Relaxed crystal structures

Ir4CuB2 (Immm), relaxed in r2SCAN:
{"group": "Immm", "cell": {"a": 2.781, "b": 2.786, "c": 21.529}, "sites": [["Cu", "2a", 0, 0, 0], ["Ir", "4i", 0, 0, 0.4132], ["Ir", "4j", 0.5, 0, 0.295], ["B", "4i", 0, 0, 0.1294]]}

Ir4CuB2 (C2/m), relaxed in r2SCAN:
{"group": "I2/m", "cell": {"a": 2.799, "b": 2.784, "c": 21.494, "beta": 89.39}, "sites": [["Cu", "2a", 0, 0, 0], ["Ir", "4i", 0.998, 0, 0.4136], ["Ir", "4i", 0.4444, 0, 0.2043], ["B", "4i", -0.0067, 0, 0.1289]]}

Co2Ni2CuBe2 (I4/mmm), relaxed in r2SCAN:
{"group": "I4/mmm", "cell": {"a": 2.505, "c": 21.88}, "sites": [["Cu", "2a", 0, 0, 0], ["Co", "4e", 0, 0, 0.4173], ["Be", "4e", 0, 0, 0.1499], ["Ni", "4e", 0, 0, 0.2897]]}

Ni7Cu2Be3Si2 (R-3m), relaxed in r2SCAN:
{"group": "R-3m", "cell": {"a": 3.826, "c": 33.042}, "sites": [["Be", "3a", 0, 0, 0], ["Be", "6c", 0, 0, 0.142], ["Si", "6c", 0, 0, 0.2846], ["Cu", "6c", 0, 0, 0.4292], ["Ni", "6c", 0, 0, 0.069], ["Ni", "6c", 0, 0, 0.21], ["Ni", "6c", 0, 0, 0.3552], ["Ni", "3b", 0, 0, 0.5]]}

Co2Rh2CuB2 (Cmmm), relaxed in r2SCAN:
{"group": "Cmmm", "cell": {"a": 3.042, "b": 16.987, "c": 2.751}, "sites": [["Cu", "2a", 0, 0, 0], ["Rh", "4j", 0, 0.408, 0.5], ["Co", "4i", 0, 0.1904, 0], ["B", "4j", 0, 0.2831, 0.5]]}

Co2Rh2CuB2 (Cmmm), relaxed in PBEsol:
{"group": "Cmmm", "cell": {"a": 2.943, "b": 16.943, "c": 2.803}, "sites": [["Cu", "2a", 0, 0, 0], ["Rh", "4j", 0, 0.4078, 0.5], ["Co", "4i", 0, 0.1918, 0], ["B", "4j", 0, 0.2828, 0.5]]}
